Relaxed structures from a DFT study of Ru(EtCp)2 adsorbed on bare α-MoO3(010)

They can include metastable forms and reference structures, such as a clean host or a free molecule. Learned potentials proposed many of the starting structures, and made any amorphous part.

A slab (C14H18Mo18O54Ru), relaxed in r2SCAN+rVV10 with the first 27 atoms held:
105
Lattice="11.0355 0 0 0 11.7096 0 0 0 30" pbc="T T F"
O 2.753 3.767 5
O 6.432 3.767 5
O 10.111 3.767 5
O 2.753 7.671 5
O 6.432 7.671 5
O 10.111 7.671 5
O 2.753 11.574 5
O 6.432 11.574 5
O 10.111 11.574 5
Mo 2.754 3.602 6.657
Mo 6.432 3.602 6.657
Mo 10.111 3.602 6.657
Mo 2.754 7.505 6.657
Mo 6.432 7.505 6.657
Mo 10.111 7.505 6.657
Mo 2.754 11.409 6.657
Mo 6.432 11.409 6.657
Mo 10.111 11.409 6.657
O 2.754 1.868 6.876
O 6.432 1.868 6.876
O 10.111 1.868 6.876
O 2.754 5.771 6.876
O 6.432 5.771 6.876
O 10.111 5.771 6.876
O 2.754 9.674 6.876
O 6.432 9.674 6.876
O 10.111 9.674 6.876
O 0.915 3.897 7.196
O 4.593 3.896 7.198
O 8.271 3.893 7.195
O 0.915 7.799 7.196
O 4.592 7.799 7.194
O 8.271 7.803 7.193
O 0.916 11.703 7.19
O 4.595 11.704 7.199
O 8.27 11.706 7.202
O 2.752 0.003 9.028
O 6.436 0.004 9.04
O 10.115 0.005 9.001
O 2.753 3.906 9.032
O 6.432 3.908 9.029
O 10.11 3.906 9.022
O 2.753 7.812 9.035
O 6.428 7.81 9.017
O 10.112 7.811 9.023
O 8.271 5.931 9.312
O 8.27 9.822 9.349
O 0.914 2.017 9.351
O 4.596 2.016 9.36
O 8.268 2.025 9.383
O 0.914 5.922 9.367
O 4.592 5.924 9.365
O 0.912 9.828 9.351
O 4.596 9.828 9.351
Mo 0.914 0.272 9.567
Mo 4.591 0.27 9.569
Mo 8.282 0.274 9.551
Mo 0.913 4.174 9.572
Mo 4.591 4.178 9.572
Mo 8.272 4.192 9.557
Mo 0.912 8.081 9.573
Mo 4.592 8.081 9.572
Mo 8.269 8.075 9.552
O 0.891 0.119 11.232
O 4.568 0.112 11.236
O 8.35 0.083 11.214
O 0.9 4.008 11.235
O 4.59 4.012 11.235
O 8.278 4.077 11.225
O 0.9 7.937 11.238
O 4.604 7.939 11.236
O 8.254 7.904 11.216
H 6.808 2.023 12.014
H 6.673 9.958 12.156
H 9.293 9.945 12.681
H 9.46 1.535 12.819
C 6.718 2.027 13.088
C 6.619 10.034 13.231
H 9.454 3.212 13.29
H 4.509 1.928 13.392
H 4.426 10.243 13.603
C 9.26 2.2 13.664
H 9.039 7.619 13.652
C 5.497 1.984 13.82
H 10.686 8.234 13.816
C 9.171 9.784 13.754
C 7.809 2.113 14.015
C 5.428 10.182 14
C 9.653 8.38 14.134
C 7.738 9.989 14.123
Ru 6.679 0.224 14.33
H 9.796 10.529 14.256
H 0.203 1.891 14.465
C 10.207 1.891 14.815
H 9.994 0.911 15.248
C 5.823 2.017 15.211
H 9.599 8.228 15.213
C 7.245 2.09 15.33
C 5.804 10.245 15.378
C 7.227 10.137 15.452
H 10.125 2.634 15.61
H 5.121 1.991 16.029
H 5.133 10.358 16.216
H 7.798 2.13 16.255
H 7.817 10.144 16.356

A slab (C14H18Mo18O54Ru), relaxed in r2SCAN+rVV10 with the first 27 atoms held:
105
Lattice="11.0355 0 0 0 11.7096 0 0 0 30" pbc="T T F"
O 2.753 3.767 5
O 6.432 3.767 5
O 10.111 3.767 5
O 2.753 7.671 5
O 6.432 7.671 5
O 10.111 7.671 5
O 2.753 11.574 5
O 6.432 11.574 5
O 10.111 11.574 5
Mo 2.754 3.602 6.657
Mo 6.432 3.602 6.657
Mo 10.111 3.602 6.657
Mo 2.754 7.505 6.657
Mo 6.432 7.505 6.657
Mo 10.111 7.505 6.657
Mo 2.754 11.409 6.657
Mo 6.432 11.409 6.657
Mo 10.111 11.409 6.657
O 2.754 1.868 6.876
O 6.432 1.868 6.876
O 10.111 1.868 6.876
O 2.754 5.771 6.876
O 6.432 5.771 6.876
O 10.111 5.771 6.876
O 2.754 9.674 6.876
O 6.432 9.674 6.876
O 10.111 9.674 6.876
O 0.915 3.895 7.195
O 4.593 3.901 7.199
O 8.272 3.896 7.196
O 0.913 7.799 7.191
O 4.595 7.797 7.2
O 8.269 7.798 7.2
O 0.915 11.704 7.196
O 4.593 11.704 7.192
O 8.273 11.703 7.195
O 2.754 0.002 9.022
O 6.435 0.003 9.017
O 10.112 0.002 9.033
O 2.754 3.908 9.021
O 6.434 3.906 9.024
O 10.112 3.907 9.034
O 2.751 7.807 9.005
O 6.428 7.808 9.045
O 10.112 7.808 9.028
O 4.593 2.018 9.323
O 0.916 5.922 9.35
O 4.596 9.833 9.329
O 0.916 2.018 9.366
O 8.273 2.018 9.364
O 4.597 5.921 9.394
O 8.268 5.922 9.361
O 0.916 9.822 9.355
O 8.268 9.821 9.351
Mo 4.596 0.278 9.549
Mo 0.917 0.271 9.572
Mo 8.273 0.271 9.569
Mo 0.917 4.176 9.573
Mo 4.594 4.168 9.561
Mo 8.273 4.174 9.573
Mo 0.915 8.076 9.567
Mo 4.582 8.09 9.551
Mo 8.274 8.077 9.57
O 0.929 0.106 11.235
O 4.608 0.124 11.215
O 8.262 0.101 11.231
O 0.931 4.035 11.238
O 4.596 3.962 11.22
O 8.27 4.023 11.237
O 0.935 7.918 11.232
O 8.299 7.93 11.237
O 4.516 7.965 11.22
H 6.059 6.096 11.973
H 6.215 9.858 12.226
H 3.412 6.501 12.795
H 3.591 9.81 12.755
C 6.158 6.046 13.045
H 3.427 4.823 13.265
H 8.369 6.145 13.336
C 6.269 9.74 13.297
C 3.621 5.836 13.637
H 3.906 0.439 13.674
H 8.461 9.512 13.661
C 7.385 6.07 13.769
C 3.721 9.99 13.823
H 2.244 11.577 13.85
C 5.074 5.927 13.978
C 7.46 9.565 14.06
C 5.151 9.763 14.19
C 3.273 11.414 14.172
Ru 6.203 7.809 14.342
H 3.083 9.271 14.346
H 1.647 6.134 14.456
C 2.683 6.14 14.797
C 7.069 5.992 15.16
H 2.895 7.121 15.229
H 3.331 11.588 15.248
C 5.648 5.911 15.288
C 7.084 9.464 15.437
C 5.662 9.575 15.515
H 2.775 5.397 15.591
H 7.777 5.993 15.974
H 5.102 5.84 16.216
H 7.755 9.324 16.27
H 5.071 9.544 16.418

A slab (C14H18Mo18O54Ru), relaxed in r2SCAN+rVV10 with the first 27 atoms held:
105
Lattice="11.0355 0 0 0 11.7096 0 0 0 30" pbc="T T F"
O 2.753 3.767 5
O 6.432 3.767 5
O 10.111 3.767 5
O 2.753 7.671 5
O 6.432 7.671 5
O 10.111 7.671 5
O 2.753 11.574 5
O 6.432 11.574 5
O 10.111 11.574 5
Mo 2.754 3.602 6.657
Mo 6.432 3.602 6.657
Mo 10.111 3.602 6.657
Mo 2.754 7.505 6.657
Mo 6.432 7.505 6.657
Mo 10.111 7.505 6.657
Mo 2.754 11.409 6.657
Mo 6.432 11.409 6.657
Mo 10.111 11.409 6.657
O 2.754 1.868 6.876
O 6.432 1.868 6.876
O 10.111 1.868 6.876
O 2.754 5.771 6.876
O 6.432 5.771 6.876
O 10.111 5.771 6.876
O 2.754 9.674 6.876
O 6.432 9.674 6.876
O 10.111 9.674 6.876
O 0.915 3.898 7.194
O 4.593 3.897 7.196
O 8.271 3.897 7.195
O 0.914 7.801 7.199
O 4.593 7.799 7.196
O 8.272 7.799 7.198
O 0.914 11.701 7.198
O 4.592 11.703 7.195
O 8.273 11.702 7.197
O 2.753 0.002 9.02
O 6.431 0 9.016
O 10.111 0.002 9.034
O 2.754 3.906 9.025
O 6.431 3.906 9.031
O 10.111 3.904 9.023
O 2.752 7.809 9.022
O 6.432 7.809 9.035
O 10.114 7.811 9.029
O 0.916 2.023 9.329
O 4.592 2.018 9.35
O 8.271 2.018 9.347
O 0.914 5.92 9.352
O 4.592 5.923 9.361
O 8.273 5.921 9.357
O 0.915 9.827 9.382
O 4.589 9.824 9.351
O 8.275 9.824 9.361
Mo 0.916 0.281 9.558
Mo 4.594 0.273 9.556
Mo 8.267 0.273 9.562
Mo 0.914 4.176 9.564
Mo 4.592 4.177 9.571
Mo 8.272 4.175 9.569
Mo 0.917 8.076 9.568
Mo 4.592 8.078 9.571
Mo 8.273 8.077 9.572
O 4.593 0.11 11.22
O 8.244 0.121 11.227
O 0.925 0.154 11.228
O 0.913 4.01 11.228
O 4.585 4.013 11.233
O 8.282 4.014 11.231
O 0.927 7.898 11.232
O 4.572 7.929 11.235
O 8.283 7.919 11.235
H 10.163 10.173 12.121
H 2.829 10.12 12.249
H 2.666 0.995 12.954
H 10.577 1.052 13.126
C 10.137 10.001 13.185
H 10.29 7.777 13.334
C 2.77 9.993 13.319
H 8.891 0.977 13.559
H 2.648 7.775 13.555
H 5.081 0.719 13.675
C 10.202 8.731 13.83
C 9.9 0.778 13.94
C 2.934 0.803 13.995
H 4.463 2.341 14.007
C 2.678 8.751 14.013
C 10.014 11.018 14.188
C 4.363 1.286 14.267
C 2.788 11.054 14.279
Ru 0.889 9.916 14.439
H 2.234 1.374 14.612
H 10.143 2.698 14.897
C 10.164 1.642 15.165
C 10.145 8.954 15.239
H 4.62 1.164 15.321
C 2.623 9.037 15.413
C 10.036 10.361 15.46
H 0.105 1.42 15.601
C 2.68 10.455 15.576
H 9.408 1.48 15.936
H 10.178 8.194 16.005
H 2.547 8.31 16.207
H 9.972 10.845 16.422
H 2.666 10.988 16.515

A slab (C14H18Mo18O54Ru), relaxed in r2SCAN+rVV10 with the first 27 atoms held:
105
Lattice="11.0355 0 0 0 11.7096 0 0 0 30" pbc="T T F"
O 2.753 3.767 5
O 6.432 3.767 5
O 10.111 3.767 5
O 2.753 7.671 5
O 6.432 7.671 5
O 10.111 7.671 5
O 2.753 11.574 5
O 6.432 11.574 5
O 10.111 11.574 5
Mo 2.754 3.602 6.657
Mo 6.432 3.602 6.657
Mo 10.111 3.602 6.657
Mo 2.754 7.505 6.657
Mo 6.432 7.505 6.657
Mo 10.111 7.505 6.657
Mo 2.754 11.409 6.657
Mo 6.432 11.409 6.657
Mo 10.111 11.409 6.657
O 2.754 1.868 6.876
O 6.432 1.868 6.876
O 10.111 1.868 6.876
O 2.754 5.771 6.876
O 6.432 5.771 6.876
O 10.111 5.771 6.876
O 2.754 9.674 6.876
O 6.432 9.674 6.876
O 10.111 9.674 6.876
O 0.914 3.896 7.193
O 4.593 3.897 7.194
O 8.271 3.896 7.194
O 0.915 7.803 7.2
O 4.592 7.801 7.194
O 8.272 7.801 7.193
O 0.915 11.701 7.197
O 4.593 11.703 7.197
O 8.271 11.704 7.196
O 2.75 0.003 9.03
O 6.432 0.003 9.035
O 10.113 0.004 9.023
O 2.754 3.906 9.025
O 6.432 3.906 9.033
O 10.11 3.905 9.026
O 2.755 7.812 9.025
O 6.433 7.813 9.012
O 10.111 7.812 9.016
O 0.915 2.024 9.349
O 0.914 5.92 9.33
O 4.593 5.925 9.345
O 8.271 5.925 9.341
O 8.275 9.828 9.35
O 4.592 2.021 9.358
O 8.272 2.022 9.361
O 0.914 9.823 9.385
O 4.589 9.826 9.356
Mo 0.912 0.28 9.568
Mo 4.592 0.276 9.571
Mo 8.273 0.276 9.57
Mo 0.915 4.178 9.565
Mo 4.592 4.18 9.57
Mo 8.272 4.181 9.57
Mo 0.914 8.071 9.556
Mo 4.597 8.079 9.559
Mo 8.27 8.081 9.552
O 0.902 0.138 11.235
O 4.583 0.12 11.235
O 8.292 0.114 11.233
O 0.915 4.04 11.231
O 4.583 4.036 11.234
O 8.281 4.04 11.234
O 0.907 7.876 11.22
O 4.615 7.918 11.224
O 8.27 7.92 11.216
H 2.695 9.602 12.129
H 10.015 9.64 12.246
H 10.175 7.028 12.885
H 2.322 6.989 13.088
C 2.713 9.754 13.196
C 10.073 9.733 13.319
H 2.528 0.262 13.373
H 10.18 0.235 13.612
H 3.998 7.075 13.553
H 7.769 7.275 13.643
H 8.397 5.649 13.931
C 9.92 7.195 13.933
C 2.981 7.259 13.919
C 2.627 11.013 13.857
C 10.158 10.957 14.046
C 8.497 6.698 14.214
C 2.844 8.723 14.185
C 10.062 8.647 14.251
Ru 0.918 9.795 14.443
H 10.63 6.614 14.529
H 2.743 5.322 14.844
C 2.704 6.374 15.127
H 8.253 6.795 15.274
C 2.68 10.771 15.264
C 10.214 10.636 15.438
H 1.716 6.578 15.546
C 2.807 9.362 15.466
C 10.166 9.213 15.563
H 3.442 6.533 15.915
H 2.633 11.519 16.04
H 10.285 11.341 16.251
H 2.873 8.867 16.421
H 10.184 8.656 16.488

A slab (C14H18Mo18O54Ru), relaxed in r2SCAN+rVV10 with the first 27 atoms held:
105
Lattice="11.0355 0 0 0 11.7096 0 0 0 30" pbc="T T F"
O 2.753 3.767 5
O 6.432 3.767 5
O 10.111 3.767 5
O 2.753 7.671 5
O 6.432 7.671 5
O 10.111 7.671 5
O 2.753 11.574 5
O 6.432 11.574 5
O 10.111 11.574 5
Mo 2.754 3.602 6.657
Mo 6.432 3.602 6.657
Mo 10.111 3.602 6.657
Mo 2.754 7.505 6.657
Mo 6.432 7.505 6.657
Mo 10.111 7.505 6.657
Mo 2.754 11.409 6.657
Mo 6.432 11.409 6.657
Mo 10.111 11.409 6.657
O 2.754 1.868 6.876
O 6.432 1.868 6.876
O 10.111 1.868 6.876
O 2.754 5.771 6.876
O 6.432 5.771 6.876
O 10.111 5.771 6.876
O 2.754 9.674 6.876
O 6.432 9.674 6.876
O 10.111 9.674 6.876
O 0.915 3.895 7.197
O 4.593 3.897 7.196
O 8.272 3.897 7.197
O 0.914 7.801 7.194
O 4.594 7.8 7.194
O 8.272 7.799 7.196
O 0.913 11.706 7.201
O 4.593 11.705 7.19
O 8.273 11.704 7.197
O 2.756 0.002 9.012
O 6.429 0.002 9.016
O 10.109 0.003 9.037
O 2.753 3.905 9.028
O 6.433 3.904 9.031
O 10.113 3.906 9.029
O 2.756 7.809 9.023
O 6.433 7.809 9.03
O 10.109 7.805 9.031
O 8.273 2.021 9.348
O 0.916 5.93 9.329
O 0.911 9.824 9.342
O 4.592 9.828 9.345
O 0.913 2.026 9.379
O 4.591 2.02 9.353
O 4.593 5.923 9.359
O 8.27 5.923 9.362
O 8.275 9.828 9.354
Mo 0.918 0.277 9.553
Mo 4.591 0.275 9.565
Mo 8.264 0.277 9.561
Mo 0.916 4.191 9.563
Mo 4.594 4.179 9.572
Mo 8.272 4.179 9.57
Mo 0.917 8.081 9.562
Mo 4.593 8.085 9.569
Mo 8.271 8.083 9.572
O 0.954 0.082 11.213
O 4.591 0.113 11.227
O 8.219 0.121 11.226
O 4.591 4.018 11.234
O 8.277 4.009 11.232
O 0.918 4.06 11.23
O 0.927 7.923 11.225
O 4.588 7.937 11.232
O 8.268 7.933 11.235
H 10.122 10.136 11.969
H 10.745 2.188 12.402
H 2.165 2.196 12.499
C 10.204 10.055 13.04
H 8.204 1.86 13.211
H 2.422 0.665 13.334
C 2.515 1.747 13.43
C 10.42 2.052 13.421
H 1.376 10.134 13.385
H 3.571 1.996 13.537
H 8.07 9.923 13.684
C 0.379 10.06 13.794
C 9.071 1.882 13.851
C 9.115 9.944 13.951
Ru 10.205 0.083 14.38
C 0.243 2.008 14.568
C 1.717 2.26 14.622
H 1.862 3.344 14.71
C 0.051 9.955 15.182
C 9.08 1.723 15.268
C 9.658 9.879 15.271
H 2.107 1.826 15.547
C 10.437 1.798 15.707
H 1.886 7.952 15.662
H 8.214 1.566 15.894
H 1.911 10.432 16.086
H 9.092 9.798 16.188
C 1.022 9.836 16.311
C 1.422 8.378 16.553
H 10.783 1.715 16.728
H 0.548 7.771 16.794
H 0.579 10.257 17.218
H 2.131 8.3 17.379

A slab (C14H18Mo18O54Ru, net moment 1.4 μB), relaxed in r2SCAN+rVV10 with the first 27 atoms held:
105
Lattice="11.0355 0 0 0 11.7096 0 0 0 30" pbc="T T F"
O 2.753 3.767 5
O 6.432 3.767 5
O 10.111 3.767 5
O 2.753 7.671 5
O 6.432 7.671 5
O 10.111 7.671 5
O 2.753 11.574 5
O 6.432 11.574 5
O 10.111 11.574 5
Mo 2.754 3.602 6.657
Mo 6.432 3.602 6.657
Mo 10.111 3.602 6.657
Mo 2.754 7.505 6.657
Mo 6.432 7.505 6.657
Mo 10.111 7.505 6.657
Mo 2.754 11.409 6.657
Mo 6.432 11.409 6.657
Mo 10.111 11.409 6.657
O 2.754 1.868 6.876
O 6.432 1.868 6.876
O 10.111 1.868 6.876
O 2.754 5.771 6.876
O 6.432 5.771 6.876
O 10.111 5.771 6.876
O 2.754 9.674 6.876
O 6.432 9.674 6.876
O 10.111 9.674 6.876
O 0.915 3.894 7.196
O 4.593 3.9 7.197
O 8.272 3.894 7.195
O 0.913 7.798 7.191
O 4.595 7.798 7.202
O 8.269 7.798 7.201
O 0.915 11.702 7.197
O 4.593 11.702 7.194
O 8.272 11.702 7.197
O 2.757 0.007 9.02
O 6.434 0.007 9.014
O 10.111 0.006 9.032
O 2.756 3.912 9.02
O 6.434 3.91 9.018
O 10.111 3.913 9.037
O 2.752 7.814 9
O 6.426 7.812 9.038
O 10.111 7.814 9.028
O 4.594 2.021 9.32
O 0.917 2.012 9.375
O 8.271 2.015 9.377
O 0.917 5.918 9.357
O 4.598 5.917 9.382
O 8.266 5.92 9.361
O 0.917 9.815 9.361
O 4.597 9.829 9.356
O 8.265 9.815 9.357
Mo 4.596 0.276 9.548
Mo 4.581 8.077 9.547
Mo 0.917 0.257 9.575
Mo 8.273 0.261 9.571
Mo 0.918 4.163 9.578
Mo 4.595 4.161 9.557
Mo 8.273 4.165 9.576
Mo 0.914 8.061 9.571
Mo 8.273 8.064 9.568
O 0.929 0.095 11.24
O 4.609 0.14 11.218
O 8.261 0.088 11.235
O 0.936 4.031 11.245
O 4.605 3.97 11.221
O 8.261 4.031 11.244
O 0.939 7.912 11.239
O 4.517 7.928 11.218
O 8.289 7.92 11.239
H 6.095 6.069 11.993
H 6.161 9.855 12.077
H 3.545 9.886 12.582
H 3.441 6.428 12.77
C 6.183 6.069 13.067
C 6.207 9.789 13.152
H 3.503 4.769 13.284
H 8.38 6.283 13.373
H 8.393 9.578 13.534
H 3.709 0.482 13.602
C 3.654 5.796 13.636
C 3.652 10.024 13.657
H 2.086 11.515 13.742
C 7.397 6.179 13.803
C 7.392 9.649 13.93
C 5.097 5.936 13.993
C 5.087 9.86 14.037
H 3.05 9.246 14.138
C 3.12 11.402 14.067
Ru 6.146 7.899 14.288
H 1.658 6.037 14.41
C 2.685 6.1 14.77
C 7.067 6.15 15.193
H 2.844 7.104 15.169
H 3.162 11.533 15.15
C 5.649 6.011 15.31
C 7.009 9.613 15.308
C 5.586 9.727 15.372
H 2.793 5.39 15.592
H 7.763 6.221 16.015
H 5.094 5.955 16.232
H 7.674 9.512 16.151
H 4.99 9.741 16.272

A slab (C14H18Mo18O54Ru, net moment 1.3 μB), relaxed in r2SCAN+rVV10 with the first 27 atoms held:
105
Lattice="11.0355 0 0 0 11.7096 0 0 0 30" pbc="T T F"
O 2.753 3.767 5
O 6.432 3.767 5
O 10.111 3.767 5
O 2.753 7.671 5
O 6.432 7.671 5
O 10.111 7.671 5
O 2.753 11.574 5
O 6.432 11.574 5
O 10.111 11.574 5
Mo 2.754 3.602 6.657
Mo 6.432 3.602 6.657
Mo 10.111 3.602 6.657
Mo 2.754 7.505 6.657
Mo 6.432 7.505 6.657
Mo 10.111 7.505 6.657
Mo 2.754 11.409 6.657
Mo 6.432 11.409 6.657
Mo 10.111 11.409 6.657
O 2.754 1.868 6.876
O 6.432 1.868 6.876
O 10.111 1.868 6.876
O 2.754 5.771 6.876
O 6.432 5.771 6.876
O 10.111 5.771 6.876
O 2.754 9.674 6.876
O 6.432 9.674 6.876
O 10.111 9.674 6.876
O 0.915 3.898 7.194
O 4.593 3.896 7.196
O 8.271 3.896 7.196
O 0.915 7.801 7.199
O 4.593 7.797 7.197
O 8.272 7.798 7.198
O 0.914 11.701 7.2
O 4.593 11.702 7.195
O 8.273 11.701 7.197
O 2.752 0.006 9.014
O 6.432 0.003 9.012
O 10.113 0.005 9.032
O 2.753 3.909 9.023
O 6.432 3.91 9.03
O 10.111 3.908 9.022
O 2.75 7.813 9.022
O 6.432 7.814 9.039
O 10.115 7.814 9.024
O 0.915 2.019 9.334
O 4.593 2.012 9.352
O 8.271 2.012 9.352
O 0.914 5.918 9.36
O 4.591 5.92 9.37
O 8.273 5.919 9.366
O 0.915 9.823 9.382
O 4.588 9.819 9.353
O 8.277 9.821 9.361
Mo 0.917 0.274 9.554
Mo 4.595 0.262 9.553
Mo 8.267 0.262 9.56
Mo 0.914 4.168 9.566
Mo 4.592 4.167 9.573
Mo 8.272 4.167 9.572
Mo 0.915 8.068 9.568
Mo 4.591 8.067 9.574
Mo 8.273 8.068 9.574
O 0.937 0.145 11.228
O 4.593 0.101 11.221
O 8.245 0.111 11.229
O 0.914 4.002 11.231
O 4.582 4.002 11.237
O 8.282 4.005 11.236
O 0.92 7.9 11.236
O 4.565 7.928 11.242
O 8.295 7.921 11.241
H 10.139 10.197 12.098
H 2.815 10.139 12.182
H 2.726 1.006 12.894
H 10.585 1.079 13.079
C 10.123 10.039 13.164
H 10.293 7.822 13.334
C 2.772 10.009 13.251
H 8.899 1.025 13.491
H 2.59 7.797 13.477
H 5.134 0.721 13.628
C 10.2 8.779 13.824
C 2.987 0.811 13.935
C 9.899 0.823 13.891
C 2.655 8.768 13.943
H 4.52 2.343 13.955
C 4.416 1.29 14.218
C 2.841 11.062 14.216
C 9.994 11.065 14.156
Ru 0.897 9.969 14.405
H 2.286 1.379 14.554
H 10.137 2.753 14.824
C 10.157 1.701 15.108
C 10.155 9.019 15.231
H 4.666 1.168 15.274
C 2.632 9.049 15.345
C 10.04 10.429 15.436
C 2.731 10.465 15.512
H 0.097 1.487 15.552
H 9.398 1.55 15.878
H 10.202 8.271 16.007
H 2.548 8.323 16.138
H 9.98 10.925 16.391
H 2.748 10.994 16.453
